Relaxed structures from a DFT study of an extra Cl atom in amorphous Ta2N

They can include metastable forms, forms that only their symmetry keeps from distorting, and reference structures, such as a clean host or a free molecule. Many lattices were held, and may come from another functional. Learned potentials proposed many of the starting structures, and made any amorphous part.

A cell of the glass with one added Cl atom (1 Cl, 36 N and 72 Ta atoms), relaxed in r2SCAN:
109
Lattice="11.782 -0.0307 0.1631 -0.0304 11.4613 0.0412 0.1618 0.0413 11.2557" pbc="T T T"
N 3.719 1.32 0.155
Ta 4.855 3.224 0.166
Ta 1.919 2.332 0.299
Ta 1.917 6.886 0.336
Ta 10.645 2.291 0.475
Ta 5.572 0.364 0.564
Ta 3.374 9.434 0.586
Ta 0.328 4.569 0.677
Ta 9.143 9.639 0.93
Ta 7.587 2.634 1.05
N 6.11 6.711 0.963
Ta 6.184 9.035 0.99
Ta 10.733 7.309 1.475
Ta 0.547 11.302 1.496
N 11.49 9.301 1.606
Ta 3.009 4.699 1.723
N 5.649 2.157 1.75
Ta 9.38 4.817 1.983
Ta 7.812 7.224 2.187
Ta 4.353 7.264 2.154
Ta 9.072 0.661 2.315
Ta 3.216 0.778 2.264
N 11.031 1.374 2.326
N 2.798 2.761 2.345
N 2.362 10.353 2.4
N 6.173 10.64 2.357
N 2.413 6.592 2.51
Ta 1.503 8.482 2.558
Ta 5.794 5.064 2.653
N 11.132 4.08 2.789
Ta 0.819 2.739 2.91
Ta 0.585 5.782 3.192
Ta 6.074 1.001 3.4
Ta 4.467 9.848 3.368
Ta 10.687 9.522 3.538
Ta 7.64 9.887 3.596
N 8.79 5.154 3.913
Ta 7.572 3.458 4.112
Ta 3.592 3.161 4.242
N 9.366 10.951 4.171
Ta 11.113 0.714 4.308
N 5.588 3.323 4.298
Ta 9.934 6.878 4.304
N 7.936 7.762 4.254
Ta 1.537 10.504 4.405
Ta 3.13 6.223 4.472
Ta 5.832 7.663 4.558
Ta 10.276 3.873 4.804
Ta 3.905 0.533 5.048
N 0.084 2.513 4.99
Ta 8.473 1.018 5.231
N 11.414 5.748 5.309
N 10.393 8.579 5.417
Ta 7.824 5.854 5.641
Ta 1.104 4.333 5.72
Ta 5.33 4.89 5.808
Ta 0.598 7.748 5.806
N 3.222 4.495 5.889
N 4.436 6.979 5.972
Ta 3.426 8.952 5.957
Ta 1.416 1.206 6.119
Ta 6.21 10.437 6.122
Ta 5.902 1.937 6.258
Ta 8.45 8.416 6.335
N 2.466 10.855 6.323
Ta 10.517 10.472 6.521
N 8.337 10.509 6.557
Ta 8.147 3.416 7.002
Ta 10.772 2.146 7.067
N 1.221 2.862 7.327
Ta 10.595 5.463 7.29
Ta 3.18 6.058 7.439
N 2.104 8.034 7.409
Ta 5.761 7.466 7.523
N 11.851 0.331 7.595
Ta 3.358 2.97 7.57
N 4.894 9.431 7.659
Ta 3.931 11.471 7.748
Ta 1.14 9.995 7.823
N 6.095 0.445 7.891
Ta 8.258 0.604 7.861
Ta 5.594 4.649 8.538
Ta 8.234 6.099 8.479
Ta 0.824 7.043 8.747
Ta 0.498 3.993 8.822
Cl 7.872 8.731 8.807
Ta 10.382 8.655 8.848
N 7.55 4.052 9.011
Ta 3.358 8.76 9.134
Ta 6.454 2.151 9.34
N 6.389 6.418 9.308
Ta 9.38 3.023 9.443
N 4.402 3.155 9.363
Ta 11.216 0.275 9.52
Ta 5.939 10.432 9.514
Ta 2.923 4.692 9.937
N 0.942 5.599 10.23
Ta 2.693 11.447 10.21
Ta 10.24 5.716 10.399
N 10.118 10.222 10.389
N 11.05 7.608 10.54
N 5.069 8.78 10.466
Ta 4.75 6.696 10.563
Ta 8.553 0.514 10.681
Ta 0.649 9.224 10.718
N 0.645 1.085 10.836
Ta 7.254 5.207 11.033
N 7.347 10.395 11.147
N 9.124 4.069 11.352

A cell of the glass after its guest was taken out (36 N and 72 Ta atoms), relaxed in r2SCAN:
108
Lattice="11.782 -0.0307 0.1631 -0.0304 11.4613 0.0412 0.1618 0.0413 11.2557" pbc="T T T"
N 3.725 1.323 0.129
Ta 4.859 3.223 0.155
Ta 1.923 2.34 0.299
Ta 1.924 6.893 0.335
Ta 5.571 0.352 0.536
Ta 10.644 2.286 0.475
Ta 3.389 9.425 0.588
Ta 0.328 4.579 0.67
Ta 9.143 9.598 0.926
Ta 7.587 2.624 1.04
N 6.128 6.701 0.961
Ta 6.193 9.011 0.974
Ta 10.758 7.295 1.5
Ta 0.556 11.3 1.498
N 11.493 9.295 1.621
N 5.648 2.139 1.734
Ta 3.018 4.699 1.726
Ta 9.374 4.815 1.979
Ta 3.228 0.781 2.241
Ta 7.808 7.207 2.203
Ta 4.36 7.265 2.156
Ta 9.07 0.642 2.286
N 11.031 1.361 2.322
N 2.797 2.761 2.345
N 6.182 10.629 2.34
N 2.368 10.359 2.4
N 2.42 6.588 2.514
Ta 5.804 5.058 2.645
Ta 1.52 8.483 2.569
N 11.128 4.074 2.781
Ta 0.815 2.733 2.91
Ta 0.574 5.793 3.181
Ta 6.076 0.996 3.392
Ta 4.467 9.851 3.362
Ta 10.696 9.51 3.56
Ta 7.641 9.886 3.595
N 8.777 5.153 3.903
Ta 7.565 3.449 4.118
N 9.367 10.952 4.135
Ta 3.588 3.164 4.247
Ta 11.106 0.712 4.307
N 5.584 3.321 4.298
Ta 9.912 6.888 4.327
N 7.915 7.752 4.295
Ta 1.534 10.511 4.406
Ta 3.125 6.22 4.479
Ta 5.82 7.658 4.559
Ta 10.281 3.878 4.79
N 0.073 2.504 4.997
Ta 3.917 0.52 5.05
Ta 8.459 1.007 5.222
N 11.404 5.751 5.305
N 10.385 8.577 5.444
Ta 7.822 5.841 5.638
Ta 1.088 4.318 5.721
Ta 5.326 4.902 5.831
Ta 0.586 7.756 5.808
N 3.213 4.499 5.892
N 4.443 6.986 5.987
Ta 3.395 8.932 5.955
Ta 1.424 1.209 6.129
Ta 6.185 10.389 6.176
Ta 5.91 1.926 6.266
N 2.469 10.856 6.334
Ta 8.402 8.447 6.399
N 8.326 10.52 6.462
Ta 10.509 10.46 6.542
Ta 8.14 3.419 7.021
Ta 10.763 2.143 7.07
N 1.229 2.868 7.337
Ta 10.609 5.464 7.298
Ta 3.154 6.059 7.435
N 2.073 8.038 7.417
Ta 5.785 7.547 7.535
N 11.847 0.336 7.59
Ta 3.368 2.996 7.571
Ta 3.964 0.024 7.721
N 4.803 9.442 7.662
Ta 1.141 10.014 7.821
N 6.1 0.422 7.893
Ta 8.27 0.549 7.87
Ta 5.637 4.701 8.544
Ta 8.271 6.236 8.454
Ta 0.5 4.003 8.832
Ta 0.787 7.055 8.755
Ta 10.288 8.661 8.873
N 7.555 4.051 9.011
Ta 3.326 8.747 9.147
Ta 6.468 2.141 9.33
N 4.437 3.188 9.347
N 6.457 6.527 9.307
Ta 9.388 3.007 9.44
Ta 11.219 0.281 9.52
Ta 5.967 10.396 9.508
Ta 2.945 4.721 9.929
N 0.961 5.609 10.23
Ta 2.676 11.437 10.217
Ta 10.19 5.767 10.391
N 5.08 8.768 10.431
N 10.12 10.197 10.386
N 11.04 7.617 10.548
Ta 4.792 6.688 10.583
Ta 8.572 0.469 10.677
Ta 0.631 9.221 10.733
N 0.651 1.089 10.839
Ta 7.294 5.202 10.999
N 7.385 10.312 11.091
N 9.14 4.054 11.348

A cell of the glass after its guest was taken out (36 N and 72 Ta atoms), relaxed in r2SCAN:
108
Lattice="11.782 -0.0307 0.1631 -0.0304 11.4613 0.0412 0.1618 0.0413 11.2557" pbc="T T T"
N 3.635 1.356 0.075
Ta 4.801 3.232 0.219
Ta 1.874 2.397 0.315
Ta 1.918 6.936 0.34
Ta 5.435 0.321 0.455
Ta 10.581 2.288 0.516
Ta 3.433 9.405 0.524
Ta 0.294 4.617 0.696
Ta 6.367 9.014 0.831
N 6.22 6.692 0.992
Ta 9.285 9.493 0.983
Ta 7.529 2.525 1.066
Ta 10.764 7.25 1.47
Ta 0.558 11.27 1.501
N 5.548 2.014 1.729
Ta 3.012 4.749 1.743
N 11.519 9.261 1.651
Ta 9.381 4.735 1.972
Ta 3.258 0.812 2.231
Ta 4.403 7.298 2.177
N 6.218 10.616 2.193
Ta 9.024 0.606 2.284
N 11.012 1.324 2.345
N 2.803 2.794 2.342
Ta 7.843 7.134 2.29
N 2.372 10.386 2.363
N 2.446 6.63 2.535
Ta 1.543 8.509 2.556
Ta 5.797 5.088 2.735
N 11.152 4.082 2.834
Ta 0.824 2.725 2.93
Ta 0.596 5.792 3.238
Ta 4.498 9.862 3.285
Ta 6.096 0.938 3.373
Ta 7.619 9.847 3.538
Ta 10.714 9.462 3.592
N 8.757 5.137 3.873
Ta 7.567 3.384 4.095
N 9.354 10.884 4.125
Ta 3.59 3.201 4.245
Ta 11.086 0.686 4.322
N 5.585 3.31 4.33
N 7.947 7.758 4.321
Ta 9.941 6.84 4.369
Ta 1.554 10.532 4.392
Ta 3.142 6.232 4.504
Ta 5.843 7.686 4.625
Ta 10.252 3.864 4.825
Ta 3.895 0.542 5.047
Ta 8.469 0.954 5.23
N 11.842 2.449 5.163
N 11.424 5.721 5.358
N 10.413 8.546 5.493
Ta 7.829 5.802 5.62
Ta 1.102 4.3 5.729
Ta 0.621 7.75 5.793
N 3.222 4.493 5.915
Ta 5.332 4.901 5.896
N 4.445 6.99 6.021
Ta 3.421 8.951 5.958
Ta 6.18 10.432 6.056
Ta 1.429 1.209 6.154
Ta 5.901 1.928 6.236
N 2.502 10.872 6.332
Ta 8.419 8.417 6.418
N 8.288 10.513 6.486
Ta 10.463 10.418 6.589
Ta 8.074 3.368 7.022
Ta 10.741 2.144 7.077
Ta 10.512 5.468 7.309
N 1.219 2.863 7.361
Ta 3.082 6.068 7.423
N 2.013 8.072 7.426
N 11.798 0.294 7.584
Ta 3.387 3.001 7.616
Ta 5.787 7.589 7.594
N 4.792 9.458 7.673
Ta 1.211 10.094 7.811
Ta 3.995 11.462 7.776
N 6.147 0.33 7.894
Ta 8.29 0.558 7.915
N 7.684 8.154 8.327
Ta 8.083 6.081 8.491
Ta 5.546 4.863 8.715
Ta 0.481 4.031 8.825
Ta 0.682 7.115 8.804
N 7.409 4.015 9.054
Ta 3.28 8.69 9.15
Ta 6.228 2.092 9.223
Ta 9.426 8.809 9.299
N 4.405 3.272 9.41
Ta 11.227 0.411 9.535
Ta 9.272 2.939 9.452
Ta 6.124 10.292 9.534
Ta 2.853 4.788 9.938
Ta 2.665 11.462 10.2
N 0.856 5.673 10.255
Ta 10.132 5.761 10.341
N 5.166 8.614 10.304
N 10.86 7.675 10.448
Ta 0.51 9.274 10.637
N 10.349 10.354 10.585
Ta 8.558 0.249 10.678
Ta 4.862 6.617 10.737
N 7.93 9.585 10.671
N 0.643 1.103 10.89
Ta 7.31 5.048 11.091
N 9.152 3.934 11.369

A cell of the glass after its guest was taken out (36 N and 72 Ta atoms), relaxed in r2SCAN:
108
Lattice="11.782 -0.0307 0.1631 -0.0304 11.4613 0.0412 0.1618 0.0413 11.2557" pbc="T T T"
N 3.692 1.38 0.056
Ta 4.848 3.241 0.176
Ta 1.904 2.413 0.316
Ta 1.957 7.027 0.386
Ta 5.56 0.338 0.479
Ta 10.608 2.34 0.488
Ta 3.447 9.481 0.548
Ta 0.35 4.646 0.696
Ta 6.459 9.114 0.772
Ta 9.312 9.382 0.817
N 6.168 6.71 0.947
Ta 7.55 2.559 1.021
Ta 10.891 7.25 1.456
Ta 0.667 11.317 1.515
N 5.555 2.051 1.729
Ta 3.061 4.765 1.733
Ta 9.394 4.741 1.935
Ta 9.09 0.516 2.147
Ta 3.377 0.87 2.204
Ta 4.465 7.326 2.179
N 6.301 10.626 2.237
N 11.022 1.333 2.288
N 2.816 2.818 2.345
Ta 7.747 7.078 2.286
N 2.48 10.446 2.379
N 2.498 6.613 2.527
Ta 5.776 5.029 2.695
N 9.502 8.29 2.652
Ta 1.732 8.551 2.737
N 11.166 4.133 2.833
Ta 0.829 2.742 2.881
Ta 0.583 5.872 3.204
Ta 4.592 9.894 3.294
Ta 6.152 0.957 3.357
Ta 7.742 9.743 3.462
Ta 10.925 9.472 3.586
N 8.765 5.212 3.837
N 9.429 10.874 4.007
Ta 7.587 3.439 4.09
Ta 11.089 0.757 4.274
Ta 3.591 3.185 4.253
N 5.598 3.32 4.312
Ta 9.894 6.946 4.345
N 7.859 7.717 4.448
Ta 1.6 10.652 4.359
Ta 3.137 6.192 4.489
Ta 5.79 7.661 4.605
Ta 10.281 3.933 4.791
N 0.067 2.533 4.982
Ta 3.948 0.548 5.055
Ta 8.474 0.927 5.14
N 11.395 5.811 5.319
N 10.441 8.607 5.501
Ta 7.827 5.825 5.628
Ta 1.074 4.343 5.736
Ta 0.639 7.778 5.777
N 3.206 4.493 5.906
Ta 5.323 4.912 5.867
Ta 3.427 8.979 5.928
N 4.396 6.988 6.012
Ta 1.443 1.26 6.138
Ta 5.939 1.94 6.221
Ta 6.209 10.385 6.162
N 2.508 10.904 6.326
Ta 8.429 8.489 6.447
N 8.369 10.575 6.402
Ta 10.527 10.501 6.512
Ta 8.111 3.416 7.001
Ta 10.772 2.212 7.061
Ta 10.579 5.532 7.314
N 1.212 2.91 7.363
Ta 3.067 6.085 7.442
N 2.023 8.108 7.42
N 11.824 0.35 7.567
Ta 3.389 3.016 7.59
Ta 5.723 7.559 7.554
N 4.786 9.449 7.655
N 6.176 0.329 7.837
Ta 1.221 10.138 7.815
Ta 3.999 11.467 7.763
Ta 8.355 0.565 7.876
Ta 8.244 6.344 8.438
Ta 5.627 4.722 8.582
Ta 0.506 4.101 8.826
Ta 0.724 7.225 8.864
N 7.458 3.914 9.024
Ta 6.237 2.002 9.186
Ta 3.313 8.736 9.151
Ta 9.64 8.769 9.194
N 6.448 6.522 9.323
Ta 9.287 2.914 9.434
N 4.413 3.253 9.384
Ta 11.259 0.475 9.512
Ta 6.175 10.298 9.476
Ta 2.911 4.808 9.959
Ta 2.733 0.052 10.132
N 0.91 5.74 10.281
Ta 10.149 5.783 10.34
N 5.117 8.796 10.433
N 8.013 9.42 10.43
N 10.415 10.395 10.531
Ta 8.566 0.185 10.616
Ta 4.822 6.721 10.628
N 10.825 7.728 10.562
Ta 0.559 9.332 10.715
N 0.697 1.113 10.872
Ta 7.3 5.166 10.976
N 9.115 4 11.319

A cell of the glass after its guest was taken out (36 N and 72 Ta atoms), relaxed in r2SCAN:
108
Lattice="11.782 -0.0307 0.1631 -0.0304 11.4613 0.0412 0.1618 0.0413 11.2557" pbc="T T T"
Ta 4.832 3.17 0.179
Ta 1.914 2.333 0.257
Ta 1.935 6.965 0.393
Ta 5.613 0.271 0.469
Ta 10.636 2.272 0.466
Ta 3.416 9.42 0.546
Ta 0.356 4.594 0.693
Ta 6.22 8.918 0.896
Ta 9.158 9.563 0.89
N 6.162 6.613 0.958
Ta 7.577 2.556 1.106
Ta 10.862 7.281 1.408
Ta 0.65 11.264 1.495
N 5.59 1.993 1.745
Ta 3.041 4.703 1.732
Ta 9.421 4.77 1.978
Ta 9.144 0.517 2.211
Ta 3.375 0.801 2.183
Ta 7.761 7.074 2.242
Ta 4.39 7.244 2.195
N 11.07 1.314 2.296
N 2.828 2.757 2.318
N 6.227 10.527 2.29
N 2.482 10.382 2.361
N 2.444 6.559 2.536
N 9.489 8.315 2.596
Ta 5.745 5 2.702
Ta 1.687 8.511 2.717
N 11.17 4.088 2.834
Ta 0.84 2.7 2.855
Ta 0.552 5.839 3.203
Ta 6.142 0.876 3.366
Ta 4.559 9.803 3.364
Ta 7.734 9.771 3.517
Ta 10.889 9.476 3.584
N 8.776 5.171 3.892
Ta 7.563 3.442 4.108
N 9.44 10.887 4.098
Ta 11.121 0.76 4.297
Ta 3.58 3.161 4.252
N 5.574 3.354 4.342
Ta 9.885 6.921 4.317
N 7.862 7.688 4.386
Ta 1.597 10.612 4.359
Ta 3.113 6.195 4.503
Ta 5.809 7.624 4.622
Ta 10.269 3.889 4.822
Ta 3.935 0.532 5.049
N 0.093 2.527 5.003
Ta 8.472 0.964 5.163
N 11.375 5.786 5.322
N 10.433 8.6 5.446
Ta 1.068 4.342 5.741
Ta 7.838 5.811 5.674
Ta 0.606 7.764 5.787
N 3.205 4.483 5.912
Ta 5.309 4.92 5.877
N 4.427 6.992 6.041
Ta 3.436 8.962 5.968
Ta 6.215 10.434 6.075
Ta 1.429 1.236 6.157
Ta 5.91 1.931 6.212
N 2.491 10.888 6.319
Ta 8.448 8.46 6.411
N 8.339 10.54 6.484
Ta 10.515 10.48 6.503
Ta 8.121 3.401 7.022
Ta 10.773 2.195 7.087
Ta 10.518 5.577 7.296
N 1.198 2.896 7.367
Ta 3.105 6.066 7.43
N 2.029 8.075 7.411
N 11.821 0.327 7.586
Ta 3.358 3.015 7.597
Ta 5.873 7.586 7.591
N 4.836 9.472 7.628
Ta 4 0.044 7.708
Ta 8.267 0.596 7.845
Ta 1.197 10.078 7.808
N 6.127 0.431 7.861
N 7.822 8.263 8.398
Ta 5.579 4.83 8.635
Ta 8.116 6.169 8.589
Ta 0.48 4.065 8.839
Ta 0.75 7.125 8.811
Ta 9.876 8.601 8.945
N 7.481 4.072 9.031
Ta 3.307 8.707 9.136
Ta 6.384 2.186 9.295
N 4.414 3.263 9.366
Ta 5.999 10.328 9.423
Ta 11.197 0.294 9.514
Ta 9.346 3.006 9.451
Ta 2.9 4.774 9.955
Ta 2.727 11.438 10.173
N 0.923 5.678 10.274
N 5.161 8.632 10.302
Ta 10.164 5.78 10.371
N 10.087 10.208 10.357
N 10.962 7.658 10.472
Ta 8.541 0.464 10.63
Ta 4.844 6.62 10.686
Ta 0.559 9.257 10.7
N 0.667 1.053 10.816
N 7.384 10.285 11.046
Ta 7.306 5.02 11.071
N 3.894 1.345 11.305
N 9.199 3.971 11.382

A cell of the glass after its guest was taken out (36 N and 72 Ta atoms), relaxed in r2SCAN:
108
Lattice="11.782 -0.0307 0.1631 -0.0304 11.4613 0.0412 0.1618 0.0413 11.2557" pbc="T T T"
N 3.61 1.32 0.066
Ta 4.795 3.206 0.197
Ta 1.9 2.45 0.253
Ta 5.443 0.3 0.419
Ta 1.964 7.045 0.419
Ta 10.546 2.378 0.508
Ta 3.44 9.413 0.525
Ta 0.372 4.668 0.764
Ta 6.368 8.998 0.806
Ta 9.284 9.48 0.931
N 6.209 6.662 0.969
Ta 7.539 2.512 1.076
Ta 10.932 7.314 1.434
Ta 0.555 11.133 1.579
N 5.545 1.972 1.712
Ta 3.064 4.738 1.747
Ta 9.424 4.749 1.948
Ta 9.123 0.506 2.223
Ta 3.324 0.832 2.227
N 11.084 1.26 2.247
Ta 4.443 7.287 2.2
N 6.289 10.585 2.162
Ta 7.79 7.063 2.291
N 2.45 10.391 2.321
N 2.824 2.8 2.37
N 2.489 6.579 2.552
Ta 5.764 5.024 2.717
N 9.542 8.284 2.667
Ta 0.823 2.672 2.839
Ta 1.729 8.512 2.76
N 11.18 4.105 2.866
Ta 0.574 5.846 3.248
Ta 6.169 0.905 3.346
Ta 4.589 9.886 3.273
Ta 7.728 9.765 3.492
Ta 10.918 9.472 3.663
N 8.772 5.191 3.837
Ta 7.569 3.413 4.091
N 9.442 10.861 4.104
Ta 11.104 0.778 4.317
Ta 3.566 3.205 4.287
N 5.577 3.326 4.338
Ta 1.608 10.641 4.349
Ta 9.902 6.937 4.364
N 7.87 7.728 4.424
Ta 3.138 6.166 4.513
Ta 5.809 7.656 4.622
Ta 10.272 3.902 4.819
Ta 3.934 0.567 5.044
N 0.112 2.547 5.005
Ta 8.473 0.931 5.174
N 11.369 5.784 5.364
N 10.449 8.572 5.544
Ta 7.843 5.806 5.622
Ta 0.652 7.728 5.779
Ta 1.052 4.373 5.869
Ta 5.359 4.902 5.907
Ta 3.419 8.971 5.897
N 3.221 4.505 5.977
N 4.437 6.998 6.024
Ta 6.199 10.444 6.061
Ta 1.462 1.262 6.16
Ta 5.916 1.942 6.222
N 2.527 10.9 6.316
Ta 8.432 8.441 6.473
N 8.309 10.544 6.456
Ta 10.484 10.48 6.526
Ta 8.101 3.376 6.984
Ta 10.759 2.191 7.053
N 1.202 2.876 7.42
Ta 10.477 5.431 7.358
Ta 3.117 6.129 7.432
N 2.029 8.108 7.398
N 11.819 0.302 7.539
Ta 3.411 3.035 7.61
Ta 5.772 7.629 7.614
N 4.797 9.49 7.656
Ta 1.233 10.111 7.791
Ta 4.008 11.464 7.776
N 6.168 0.354 7.868
Ta 8.311 0.571 7.895
N 7.685 8.147 8.35
Ta 8.084 6.065 8.486
Ta 5.545 4.85 8.731
Ta 0.692 7.034 8.761
N 7.421 4.013 9.036
Ta 3.254 8.669 9.147
Ta 6.26 2.109 9.214
Ta 0.463 3.64 9.167
Ta 9.456 8.811 9.302
Ta 9.278 2.973 9.429
N 4.373 3.288 9.415
Ta 11.202 0.457 9.47
Ta 6.174 10.284 9.489
Ta 2.827 4.882 9.939
Ta 2.604 0.052 10.068
N 0.817 1.622 10.2
N 0.769 5.598 10.214
N 5.199 8.615 10.261
Ta 10.223 5.745 10.353
N 10.912 7.683 10.414
Ta 0.481 9.33 10.543
Ta 8.55 0.258 10.629
N 7.94 9.605 10.639
N 10.35 10.377 10.56
Ta 4.872 6.639 10.726
Ta 7.309 5.035 11.084
N 9.132 3.94 11.362

A cell of the glass with one added Cl atom (1 Cl, 36 N and 72 Ta atoms), relaxed in r2SCAN:
109
Lattice="11.5272 -0.1312 -0.1711 -0.134 11.6302 0.1434 -0.1839 0.1497 11.1985" pbc="T T T"
N 4.261 2.106 0.03
N 0.564 0.115 0.197
Ta 11.057 6.899 0.17
Ta 1.79 1.951 0.296
Ta 6.723 7.915 0.409
N 8.593 3.739 0.611
Ta 10.695 3.97 0.567
Ta 4.404 6.299 0.553
N 5.167 4.406 0.771
N 8.942 7.641 0.756
Ta 2.23 8.314 0.753
Ta 1.816 5.043 0.942
Ta 4.712 10.097 0.94
Ta 5.824 1.103 1.002
N 0.218 8.768 1.219
Ta 10.726 1.152 1.256
N 2.71 10.358 1.546
Ta 8.595 5.717 1.615
Ta 3.794 3.237 1.799
N 4.112 7.966 1.796
Ta 8.341 11.395 1.876
Ta 0.675 10.662 2.06
Ta 8.16 2.609 2.326
N 10.497 3.183 2.458
Ta 8.398 8.656 2.589
Ta 5.974 4.797 2.718
Ta 3.143 0.424 2.779
N 7.036 0.912 2.786
N 2.259 4.307 2.901
Ta 3.272 6.201 3.013
Ta 0.957 2.579 3.116
Ta 0.559 7.905 3.132
Ta 0.239 5.218 3.203
Ta 5.875 7.76 3.211
Ta 3.269 9.156 3.319
Ta 6.111 10.594 3.302
N 11.208 9.819 3.449
N 8.022 4.514 3.456
Ta 5.416 1.917 3.669
Ta 10.54 0.137 4.01
N 8.512 10.521 4.016
Ta 9.748 3.458 4.439
Ta 8.165 6.414 4.472
N 3.739 1.328 4.712
Ta 3.226 3.688 4.676
Ta 10.018 8.957 4.843
N 11.372 1.981 4.856
Ta 7.693 0.788 4.956
Ta 1.254 10.083 5.038
Ta 6.785 3.684 5.315
Ta 4.978 5.857 5.326
Ta 2.334 6.939 5.25
N 6.248 7.522 5.343
N 0.488 8.146 5.331
Ta 4.276 10.93 5.251
Ta 1.765 1.185 5.408
Ta 10.916 6.236 5.431
N 3.06 9.094 5.605
Ta 7.287 9.305 5.667
N 8.419 2.562 6.028
N 4.715 4.022 6.258
Ta 0.486 3.858 6.432
N 2.468 2.886 6.548
Ta 4.576 1.876 6.577
N 9.274 9.712 6.57
Ta 10.116 1.591 6.673
Ta 9.074 4.684 6.83
N 1.138 5.951 6.764
Ta 4.645 8.35 6.772
Ta 7.1 6.55 7.124
Ta 11.194 10.609 7.067
Ta 2.86 4.831 7.439
Ta 1.47 8.174 7.373
Ta 9.403 7.882 7.518
Ta 5.75 11.074 7.515
Ta 2.65 10.842 7.627
Ta 7.318 1.878 7.78
Ta 8.537 10.937 7.993
N 0.119 2.392 8.074
Ta 5.725 4.071 8.149
N 3.261 7.391 8.236
Ta 2.152 1.751 8.327
Ta 11.318 5.985 8.298
N 9.148 1.341 8.621
Ta 6.793 8.895 8.817
N 1.036 11.417 8.831
N 6.886 5.562 9.01
Ta 4.968 6.536 9.111
Cl 9.464 4.344 9.171
N 10.235 10.368 9.186
Ta 11.048 0.733 9.362
Ta 4.505 1.148 9.513
N 6.85 2.934 9.53
Ta 0.672 3.766 9.534
N 10.19 7.573 9.473
Ta 3.766 9.085 9.529
Ta 0.378 9.194 9.509
Ta 2.09 6.604 9.822
Ta 8.205 6.843 9.914
Ta 3.576 4.045 10.19
Ta 6.662 11.242 10.389
N 5.585 9.5 10.53
Ta 8.38 2.073 10.553
N 10.848 2.412 10.633
N 0.225 5.541 10.568
Ta 2.172 11.182 10.682
Ta 9.061 9.629 10.754
Ta 6.626 4.601 10.893
N 8.796 11.672 11.103

A cell of the glass after its guest was taken out (36 N and 72 Ta atoms), relaxed in r2SCAN:
108
Lattice="11.5272 -0.1312 -0.1711 -0.134 11.6302 0.1434 -0.1839 0.1497 11.1985" pbc="T T T"
N 4.309 2.125 0.026
N 0.6 0.215 0.195
Ta 11.074 6.878 0.21
Ta 1.959 1.892 0.328
Ta 6.812 7.836 0.282
Ta 10.648 4.014 0.53
Ta 4.427 6.341 0.537
N 8.575 3.747 0.597
N 5.172 4.446 0.745
N 8.967 7.601 0.75
Ta 2.206 8.323 0.754
Ta 1.821 4.969 0.925
Ta 4.743 10 0.945
Ta 5.824 1.057 1.006
Ta 10.716 1.208 1.207
N 0.19 8.791 1.229
Ta 8.614 5.723 1.638
N 2.723 10.303 1.555
Ta 3.844 3.25 1.812
N 4.046 7.943 1.842
Ta 8.36 11.403 1.86
Ta 0.675 10.701 2.048
Ta 8.182 2.611 2.331
N 10.468 3.216 2.467
Ta 8.371 8.667 2.56
Ta 3.178 0.395 2.74
Ta 5.988 4.821 2.697
N 7.048 0.919 2.787
N 2.264 4.281 2.886
Ta 3.239 6.205 2.992
Ta 0.936 2.585 3.097
Ta 0.255 5.226 3.232
Ta 5.858 7.773 3.151
Ta 0.506 7.928 3.15
Ta 6.124 10.6 3.316
Ta 3.239 9.131 3.369
N 11.192 9.851 3.439
N 8.018 4.519 3.499
Ta 5.427 1.937 3.674
Ta 10.53 0.171 4.001
N 8.513 10.532 3.991
Ta 9.727 3.529 4.499
Ta 8.149 6.434 4.465
N 3.717 1.373 4.677
Ta 3.18 3.719 4.69
Ta 9.991 8.973 4.83
N 11.35 2.008 4.859
Ta 7.682 0.807 4.98
Ta 1.224 10.083 5.046
Ta 2.203 6.814 5.238
Ta 4.258 10.969 5.244
Ta 6.782 3.715 5.322
Ta 4.949 5.879 5.285
N 6.209 7.557 5.296
Ta 1.756 1.206 5.385
N 0.434 8.131 5.362
Ta 10.817 6.228 5.515
N 3.014 9.153 5.665
Ta 7.256 9.33 5.657
N 8.431 2.652 6.058
N 4.702 4.042 6.249
Ta 4.58 1.886 6.55
Ta 0.472 3.87 6.513
N 2.448 2.899 6.557
N 9.267 9.735 6.554
Ta 10.107 1.614 6.679
Ta 4.598 8.354 6.735
N 1.044 5.943 6.86
Ta 7.093 6.581 7.039
Ta 11.185 10.622 7.079
Ta 8.972 4.667 7.264
Ta 1.496 8.14 7.38
Ta 2.878 4.888 7.455
Ta 9.389 7.925 7.533
Ta 5.742 11.058 7.503
Ta 2.634 10.819 7.598
Ta 7.31 1.872 7.771
Ta 8.531 10.926 8
N 0.143 2.355 8.073
Ta 5.728 4.066 8.131
N 3.313 7.309 8.227
Ta 2.172 1.76 8.335
Ta 11.208 5.958 8.387
N 9.12 1.306 8.614
Ta 6.806 8.854 8.775
N 1.068 11.422 8.842
N 7.158 5.369 8.863
Ta 5.087 6.506 9.07
N 10.265 10.393 9.176
Ta 11.034 0.751 9.364
Ta 4.558 1.175 9.502
N 6.84 2.893 9.536
N 10.247 7.698 9.53
Ta 3.812 9.042 9.518
Ta 0.412 9.192 9.499
Ta 0.633 3.725 9.583
Ta 2.116 6.593 9.845
Ta 8.377 6.682 9.81
Ta 3.61 4.064 10.193
Ta 6.683 11.204 10.382
Ta 8.387 2.066 10.536
N 10.552 2.499 10.501
N 5.629 9.471 10.51
N 0.234 5.537 10.566
Ta 9.109 9.585 10.745
Ta 2.221 11.163 10.673
Ta 6.649 4.592 10.886
N 8.827 11.652 11.098
